Relaxed point defects in SrAl2O4 (Pnma)

Each is one defect in a periodic cell, named by the atoms that it adds and removes. Nearby atoms may have rearranged, and its site needn't be the most stable one. Unless it was free, the lattice is the bulk crystal's, which may come from another functional.

One interstitial Ag atom (AgAl32O64Sr16, charge +1), loosely relaxed in r2SCAN:
113
Lattice="-9.2305 -5.8116 0 9.2305 -5.8116 0 0 -5.8116 10.6002" pbc="T T T"
O 0.934 -3.593 0.118
O 1.003 -9.448 0.171
O 1.025 -6.527 0.172
O -8.408 -6.352 0.359
O 3.966 -3.579 0.702
O 3.976 -9.465 0.77
O -5.223 -6.552 0.803
O 3.965 -6.528 0.775
Al -0.753 -9.418 1.108
Al -4.016 -7.979 1.11
Al 5.179 -7.997 1.139
Al -0.726 -6.533 1.096
Al -4.024 -5.101 1.148
Al 5.182 -5.061 1.14
Al -0.787 -3.65 1.108
Al 8.388 -6.499 1.151
O -2.781 -9.428 1.533
O -2.735 -6.533 1.54
O 6.453 -6.528 1.535
O -2.767 -3.643 1.528
Sr 2.239 -5.063 1.636
Sr 2.253 -10.868 1.738
Sr 2.237 -7.984 1.692
Sr -7.012 -8.036 1.96
O -0.293 -10.857 2.316
O -0.23 -7.981 2.286
O -0.225 -5.079 2.277
O -0.289 -2.19 2.272
O 4.375 -7.998 3.02
O -4.835 -5.095 3.043
O 4.364 -5.068 3.018
O -4.849 -8.001 3.07
Sr -2.389 -10.889 3.636
Sr -2.372 -7.993 3.627
Sr 6.845 -8.004 3.623
Sr -2.358 -5.097 3.633
O 1.824 -12.348 3.828
O 1.852 -9.443 3.817
O 1.868 -6.541 3.803
O 1.841 -3.654 3.849
Al 0.556 -10.894 4.178
Al 3.925 -9.45 4.23
Al -8.694 -7.999 4.238
Al 0.581 -7.994 4.186
Al 3.903 -6.545 4.222
Al 0.592 -5.1 4.189
Al -5.311 -9.457 4.261
Al -5.296 -6.541 4.257
O -0.659 -12.365 4.529
O -0.646 -9.436 4.543
O -0.631 -6.546 4.534
O -0.641 -3.644 4.547
O 5.649 -9.457 5.115
O -3.592 -9.444 5.146
O 5.638 -6.547 5.106
O -3.584 -6.553 5.154
O 3.632 -10.911 5.447
O -5.601 -10.909 5.457
O -5.618 -7.999 5.466
O 3.641 -8 5.461
O 0.627 -13.813 6.095
O 0.613 -10.917 6.065
O 0.616 -7.994 6.101
O 0.623 -5.102 6.097
Al -3.841 -10.894 6.34
Al 5.4 -8.016 6.35
Al -0.591 -12.357 6.397
Al 5.38 -10.916 6.359
Al -0.619 -9.459 6.413
Al 8.64 -9.464 6.428
Al -3.895 -7.998 6.379
Al -0.621 -6.548 6.418
O -1.841 -13.811 6.796
O -1.861 -10.9 6.779
O -1.88 -7.997 6.823
O -1.853 -5.109 6.799
Sr 2.373 -9.482 6.892
Sr 2.373 -6.545 6.926
Sr 2.375 -12.368 6.958
Sr -6.855 -9.455 6.975
O -4.201 -12.308 7.516
O 4.996 -9.523 7.53
O 4.832 -12.366 7.567
O -4.376 -9.446 7.557
O 0.281 -12.358 8.347
O 0.13 -9.505 8.292
O 0.227 -15.27 8.355
O 0.135 -6.563 8.405
O 3.31 -8.102 8.568
Sr -2.075 -12.342 8.916
Sr -2.335 -9.466 8.896
Sr 7.034 -9.429 8.916
Sr -2.331 -6.515 8.912
O -6.362 -10.899 9.007
O 2.73 -13.811 9.105
O 2.755 -10.894 9.075
Al -4.844 -12.312 9.223
Al 4.166 -9.504 9.368
Al 0.255 -8.134 9.43
Al 3.99 -12.363 9.484
Al 0.739 -10.922 9.537
Al -5.227 -9.446 9.486
Al 0.76 -13.805 9.553
Al -8.667 -10.847 9.591
O -3.823 -13.762 9.841
O -3.904 -10.899 9.847
O 5.258 -10.909 9.842
O -4.016 -7.995 9.839
Ag 2.298 -7.317 10.045
O -1.114 -16.665 10.479
O -0.981 -13.794 10.469
O -1.011 -10.892 10.46
O -1.169 -7.99 10.471

One interstitial Ag atom (AgAl32O64Sr16, charge +3), loosely relaxed in r2SCAN:
113
Lattice="-9.2305 -5.8116 0 9.2305 -5.8116 0 0 -5.8116 10.6002" pbc="T T T"
O 0.988 -9.434 0.123
O 1.016 -6.535 0.142
O 0.986 -3.636 0.125
O -8.282 -6.537 0.314
Al 7.754 -6.534 0.515
O 4.004 -9.42 0.757
O -5.211 -6.536 0.78
O 3.941 -6.536 0.791
O 4.005 -3.652 0.755
Al -0.731 -9.325 1.035
Al -0.732 -3.747 1.036
Al -3.963 -7.988 1.124
Al -0.724 -6.536 1.054
Al -3.965 -5.085 1.125
Al 5.124 -8.016 1.158
Al 5.123 -5.057 1.158
O -2.718 -9.456 1.511
O -2.719 -6.536 1.492
O 6.366 -6.535 1.544
O -2.718 -3.616 1.514
Sr 2.395 -10.815 1.628
Sr -6.832 -8.066 1.627
Sr 2.208 -7.978 1.685
Sr 2.209 -5.093 1.684
Ag 0.043 -12.346 2.181
O -0.228 -7.932 2.263
O -0.227 -5.14 2.265
O -0.051 -10.433 2.384
O -0.045 -2.64 2.386
O -4.792 -8.006 3.019
O 4.404 -7.99 3.026
O -4.793 -5.065 3.019
O 4.403 -5.081 3.026
Sr -2.328 -7.976 3.642
Sr -2.33 -5.095 3.642
O 1.943 -12.347 3.735
Sr -2.369 -10.84 3.683
Sr 6.862 -8.042 3.683
O 1.89 -6.535 3.805
O 1.942 -9.391 3.861
O 1.944 -3.683 3.863
O -0.489 -12.347 4.148
Al -5.312 -9.461 4.232
Al 3.918 -9.422 4.232
Al 0.633 -7.951 4.213
Al -5.294 -6.535 4.192
Al 3.909 -6.536 4.233
Al 0.632 -5.121 4.214
Al 0.734 -10.744 4.271
Al -8.496 -8.142 4.268
O -0.593 -6.536 4.535
O -0.579 -9.407 4.59
O -0.58 -3.666 4.59
O -3.596 -6.536 5.126
O 5.674 -6.536 5.142
O -3.589 -9.443 5.154
O 5.641 -9.44 5.154
O 3.604 -10.891 5.427
O -5.626 -7.991 5.427
O -5.59 -10.91 5.466
O 3.64 -7.973 5.465
O 0.62 -13.733 6.065
O 0.619 -10.963 6.069
O 0.674 -7.97 6.112
O 0.675 -5.104 6.113
Al 5.301 -10.883 6.322
Al -3.929 -8.001 6.322
Al -3.893 -10.907 6.377
Al 5.336 -7.977 6.377
Al -0.538 -6.537 6.383
Al 8.656 -9.459 6.459
Al -0.577 -9.426 6.459
Al -0.544 -12.349 6.64
O -1.827 -13.779 6.809
O -1.828 -10.917 6.81
O -1.831 -7.992 6.775
O -1.83 -5.08 6.776
Sr 2.419 -12.35 6.977
Sr -6.839 -9.441 6.967
Sr 2.391 -9.441 6.968
Sr 2.407 -6.538 7.002
O 4.826 -12.347 7.51
O -4.371 -12.347 7.579
O -4.386 -9.434 7.568
O 4.844 -9.448 7.567
O 0.23 -15.238 8.308
O 0.247 -12.347 8.344
O 0.231 -9.457 8.309
O 0.267 -6.535 8.441
Sr -2.335 -6.538 8.615
Sr -2.268 -9.459 8.895
Sr 6.959 -9.419 8.895
Sr -2.276 -12.35 8.962
O 2.763 -13.8 9.09
O -6.503 -10.903 9.142
O 2.763 -10.894 9.09
O 2.728 -7.979 9.143
Al 0.743 -13.79 9.517
Al -5.196 -12.346 9.491
Al 4.015 -12.348 9.516
Al 0.742 -10.904 9.518
Al -8.494 -10.841 9.503
Al 4.039 -9.459 9.466
Al -5.191 -9.424 9.467
Al 0.738 -8.04 9.503
O -3.986 -13.812 9.829
O -3.984 -10.883 9.83
O 5.277 -10.934 9.841
O -3.953 -7.95 9.842
O -1.016 -13.782 10.419
O -1.017 -10.913 10.419
O 8.161 -10.848 10.389
O -1.07 -8.035 10.393

One interstitial Ag atom (AgAl32O64Sr16, charge -1), loosely relaxed in r2SCAN:
113
Lattice="-9.2305 -5.8116 0 9.2305 -5.8116 0 0 -5.8116 10.6002" pbc="T T T"
O -8.2 -6.538 0.146
O 1.108 -9.48 0.155
O 1.066 -6.537 0.171
O 1.108 -3.595 0.154
O -5.545 -6.55 0.438
O -5.122 -3.632 0.739
O 4.108 -3.629 0.738
Al -3.623 -8.08 0.808
O -2.399 -6.538 0.753
O 4.014 -6.537 0.761
Al -3.605 -4.995 0.813
Al -0.621 -6.538 1.001
Al -0.648 -9.472 1.052
Al 5.244 -7.977 1.083
Al 8.581 -6.538 1.064
Al 5.245 -5.098 1.084
Al -0.647 -3.602 1.052
O -2.62 -9.508 1.437
O -2.615 -3.563 1.437
O 6.483 -6.537 1.513
Sr 2.332 -10.896 1.646
Sr -6.906 -7.994 1.655
Sr 2.297 -8.009 1.683
Sr 2.297 -5.067 1.682
O -0.221 -7.995 2.246
O -0.22 -5.079 2.246
O -0.194 -10.906 2.271
Ag -4.375 -6.534 2.347
O -0.195 -2.169 2.271
O 4.362 -7.983 3.072
O 4.363 -5.092 3.071
O 3.951 -10.826 3.42
O -5.272 -8.059 3.418
Sr -2.409 -10.894 3.622
Sr 6.822 -7.99 3.621
Sr -2.439 -8.019 3.739
Sr -2.437 -5.054 3.747
O 1.834 -6.536 3.776
O 1.762 -12.35 3.9
O 1.789 -9.388 3.855
O 1.791 -3.684 3.855
Al 0.546 -7.985 4.133
Al 0.547 -5.089 4.133
Al 0.554 -10.892 4.163
Al -8.677 -7.994 4.165
Al 3.888 -6.536 4.24
Al 3.775 -9.375 4.349
Al -5.455 -9.506 4.352
O -0.712 -12.349 4.518
O -0.683 -9.458 4.515
Al -5.614 -6.536 4.525
O -0.688 -6.538 4.498
O -0.681 -3.616 4.516
O -3.679 -9.451 5.196
O 5.549 -9.434 5.195
O 5.606 -6.537 5.156
O -3.696 -6.537 5.253
O -5.667 -10.927 5.498
O 3.563 -7.957 5.498
O 3.508 -10.909 5.737
O -5.723 -7.98 5.734
O 0.582 -7.98 6.036
O 0.583 -5.095 6.035
O 0.58 -13.798 6.07
O 0.58 -10.9 6.069
Al -0.629 -12.349 6.384
Al -3.907 -10.896 6.4
Al 5.251 -10.904 6.448
Al -0.606 -9.442 6.392
Al 8.626 -9.445 6.394
Al -3.977 -7.983 6.448
Al 5.323 -7.99 6.4
Al -0.621 -6.538 6.402
O -1.887 -13.807 6.804
O -1.887 -10.892 6.804
O -1.871 -7.989 6.799
O -1.87 -5.086 6.799
Sr 2.306 -6.539 6.94
Sr -6.925 -9.471 7.007
Sr 2.304 -9.415 7.004
Sr 2.276 -12.351 7.131
O -4.4 -12.348 7.549
O -4.391 -9.44 7.593
O 4.839 -9.447 7.592
O 4.847 -12.35 7.664
O 0.266 -15.278 8.323
O 0.265 -9.421 8.323
O 0.249 -6.537 8.322
O 0.252 -12.349 8.372
Sr -2.15 -12.349 8.923
Sr 7.055 -9.484 8.872
Sr -2.175 -9.403 8.871
Sr -2.192 -6.537 8.939
O -6.474 -10.872 8.989
O 2.754 -8.016 8.984
O 2.779 -13.81 9.122
O 2.778 -10.889 9.122
Al -5.211 -12.35 9.331
Al -5.173 -9.439 9.43
Al 4.055 -9.448 9.426
Al 0.778 -13.839 9.538
Al 4.084 -12.349 9.462
Al -8.455 -10.914 9.525
Al 0.777 -10.859 9.537
Al 0.778 -7.973 9.524
O -3.927 -13.837 9.658
O -3.927 -10.863 9.664
O 5.305 -10.91 9.81
O -3.924 -7.977 9.81
O -0.955 -16.724 10.437
O -0.873 -13.923 10.36
O -0.874 -10.776 10.361
O -0.954 -7.974 10.436

One interstitial Ag atom (AgAl32O64Sr16, atomic moments summing to 0.7 μB), loosely relaxed in r2SCAN:
113
Lattice="-9.2305 -5.8116 0 9.2305 -5.8116 0 0 -5.8116 10.6002" pbc="T T T"
O 1.058 -9.433 0.178
O -8.14 -6.552 0.164
O 1.09 -6.504 0.163
O 1.057 -3.622 0.153
O 3.844 -3.646 0.488
O -5.113 -6.549 0.739
O 4.11 -6.508 0.734
O 4.011 -9.433 0.767
Al -3.669 -7.823 0.782
Al 5.532 -5.223 0.779
O -2.498 -9.433 0.904
Al -0.634 -9.434 1.025
Al 5.242 -8.006 1.107
Al 8.58 -6.551 1.066
Al -0.648 -6.502 1.066
Al -3.989 -5.045 1.108
Al -0.644 -3.622 1.076
O 6.587 -6.576 1.455
O -2.633 -6.469 1.458
O -2.741 -3.62 1.519
Sr -6.901 -7.977 1.645
Sr 2.295 -10.913 1.684
Sr 2.296 -7.956 1.683
Sr 2.32 -5.085 1.656
O -0.219 -10.887 2.257
O -0.218 -7.979 2.257
O -0.186 -5.067 2.277
O -0.185 -2.176 2.276
Ag -4.284 -9.424 2.368
O 4.376 -7.985 3.059
O -4.854 -5.068 3.059
O -5.221 -7.91 3.383
O 4.021 -5.141 3.378
Sr 6.839 -7.986 3.627
Sr -2.391 -5.068 3.628
Sr -2.391 -10.929 3.745
O 1.813 -12.297 3.843
O 1.848 -9.433 3.774
Sr -2.387 -7.934 3.755
O 1.815 -6.567 3.842
O 1.789 -3.622 3.88
Al 0.572 -10.883 4.148
Al 0.575 -7.982 4.148
Al 3.895 -9.432 4.238
Al -8.663 -7.977 4.168
Al 0.566 -5.076 4.171
Al 3.795 -6.583 4.343
Al -5.437 -6.468 4.343
O -0.665 -12.353 4.519
Al -5.604 -9.432 4.516
O -0.664 -9.433 4.506
O -0.662 -6.512 4.521
O -0.689 -3.621 4.52
O -3.685 -9.433 5.231
O 5.615 -9.433 5.153
O -3.665 -6.521 5.191
O 5.568 -6.533 5.19
O 3.576 -10.858 5.489
O 3.576 -8.005 5.489
O -5.711 -10.879 5.702
O -5.712 -7.988 5.706
O 0.601 -10.879 6.047
O 0.603 -7.987 6.046
O 0.598 -13.796 6.075
O 0.599 -5.07 6.077
Al -0.593 -12.341 6.395
Al -3.964 -10.878 6.439
Al 5.331 -10.886 6.396
Al -0.604 -9.433 6.41
Al 8.616 -9.433 6.387
Al -3.967 -7.989 6.44
Al 5.331 -7.981 6.396
Al -0.59 -6.525 6.398
O -1.876 -13.791 6.805
O -1.859 -10.883 6.794
O -1.858 -7.983 6.793
O -1.875 -5.077 6.806
Sr 2.325 -9.433 6.94
Sr 2.317 -12.312 7.005
Sr 2.32 -6.556 7.008
Sr -6.938 -9.434 7.124
O 4.837 -9.433 7.547
O 4.841 -12.351 7.585
O -4.389 -12.329 7.587
O -4.377 -9.435 7.654
O 0.267 -12.323 8.336
O 0.254 -9.433 8.332
O 0.268 -6.543 8.336
O 0.253 -15.245 8.377
Sr -2.168 -12.297 8.864
Sr -2.197 -9.434 8.945
Sr 7.072 -9.434 8.922
Sr -2.169 -6.572 8.866
O 2.769 -10.904 9.016
O 2.771 -7.966 9.024
O 2.782 -13.788 9.125
O -6.447 -10.892 9.127
Al 4.032 -9.436 9.326
Al 4.058 -12.361 9.405
Al -5.17 -12.319 9.41
Al 0.766 -13.765 9.544
Al -8.465 -10.913 9.546
Al 0.776 -10.873 9.531
Al -5.146 -9.434 9.468
Al 0.774 -7.994 9.531
O -3.916 -13.752 9.644
O 5.315 -10.932 9.637
O -3.926 -10.877 9.825
O -3.927 -7.991 9.824
O -0.909 -13.712 10.394
O 8.323 -10.967 10.392
O -0.951 -10.871 10.448
O -0.951 -7.995 10.449

One interstitial Ag atom (AgAl32O64Sr16, charge +2, atomic moments summing to 0.9 μB), loosely relaxed in r2SCAN:
113
Lattice="-9.2305 -5.8116 0 9.2305 -5.8116 0 0 -5.8116 10.6002" pbc="T T T"
O 1.025 -3.488 0.01
O 1.008 -9.44 0.18
O 1.039 -6.508 0.164
O -8.376 -6.323 0.409
O -5.259 -6.574 0.747
O 3.967 -3.577 0.696
O 3.978 -9.467 0.774
O 3.966 -6.527 0.775
Al -0.749 -9.41 1.116
Al -4.011 -7.989 1.104
Al 5.179 -7.992 1.145
Al -0.699 -6.521 1.093
Al 5.189 -5.067 1.145
Al -0.848 -3.626 1.13
Al 8.382 -6.497 1.164
Al -4.029 -5.098 1.153
O -2.772 -9.429 1.528
O -2.749 -6.52 1.519
O 6.457 -6.53 1.538
O -2.766 -3.641 1.531
Sr 2.247 -5.04 1.631
Sr 2.24 -7.974 1.693
Sr 2.261 -10.843 1.769
Sr -6.999 -8.02 1.981
O -0.294 -10.855 2.321
O -0.227 -7.968 2.283
O -0.22 -5.054 2.259
O -0.295 -2.193 2.256
O 4.378 -8 3.021
O -4.829 -5.105 3.033
O 4.366 -5.065 3.014
O -4.842 -7.996 3.063
Sr -2.392 -10.888 3.646
Sr -2.377 -7.992 3.621
Sr 6.841 -8.003 3.637
Sr -2.362 -5.098 3.636
O 1.826 -12.349 3.838
O 1.855 -9.439 3.826
O 1.87 -6.534 3.8
O 1.844 -3.649 3.853
Al 0.555 -10.896 4.181
Al 3.927 -9.446 4.233
Al 0.584 -7.993 4.178
Al 3.904 -6.544 4.219
Al 0.598 -5.095 4.188
Al -5.307 -9.459 4.263
Al -8.692 -8.002 4.252
Al -5.289 -6.541 4.26
O -0.658 -12.371 4.528
O -0.647 -9.433 4.537
O -0.631 -6.541 4.513
O -0.639 -3.646 4.546
O 5.649 -9.459 5.128
O 5.634 -6.549 5.114
O -3.594 -9.443 5.158
O -3.584 -6.553 5.161
O 3.633 -10.909 5.444
O -5.602 -10.91 5.455
O -5.62 -8.003 5.463
O 3.642 -8.001 5.463
O 0.625 -13.82 6.102
O 0.613 -10.92 6.06
O 0.608 -7.988 6.096
O 0.615 -5.112 6.099
Al -3.85 -10.904 6.343
Al -0.595 -12.36 6.397
Al 5.37 -10.915 6.364
Al -0.626 -9.468 6.398
Al 8.636 -9.468 6.429
Al -3.908 -8 6.378
Al 5.403 -8.012 6.356
Al -0.637 -6.552 6.379
O -1.844 -13.813 6.805
O -1.869 -10.907 6.773
O -1.876 -7.996 6.829
O -1.854 -5.113 6.805
Sr 2.376 -12.363 6.945
Sr 2.371 -9.484 6.882
Sr 2.376 -6.542 6.903
Sr -6.862 -9.47 6.976
O -4.214 -12.317 7.533
O 4.972 -9.511 7.546
O 4.828 -12.369 7.572
O -4.406 -9.461 7.569
O 0.111 -9.537 8.25
O 0.289 -12.365 8.344
O 0.234 -15.279 8.363
O 0.184 -6.586 8.446
O 3.297 -8.091 8.638
Sr -2.062 -12.333 8.926
Sr -2.363 -9.471 8.874
Sr 7.044 -9.427 8.922
Sr -2.333 -6.511 8.91
O 2.73 -13.834 9.105
O -6.398 -10.982 9.053
O 2.756 -10.9 9.063
Al -4.834 -12.331 9.257
Al 4.18 -9.521 9.38
Al 0.171 -8.178 9.357
Al 3.994 -12.374 9.482
Al 0.776 -10.935 9.494
Al -5.229 -9.453 9.501
Al 0.768 -13.806 9.555
Al -8.653 -10.83 9.606
O -3.804 -13.772 9.843
O 5.264 -10.916 9.846
O -4.016 -8 9.842
O -3.91 -10.899 9.854
Ag 2.206 -7.326 10.031
O -1.091 -16.678 10.484
O -0.968 -13.781 10.469
O -0.949 -10.834 10.453
O -1.173 -7.994 10.465
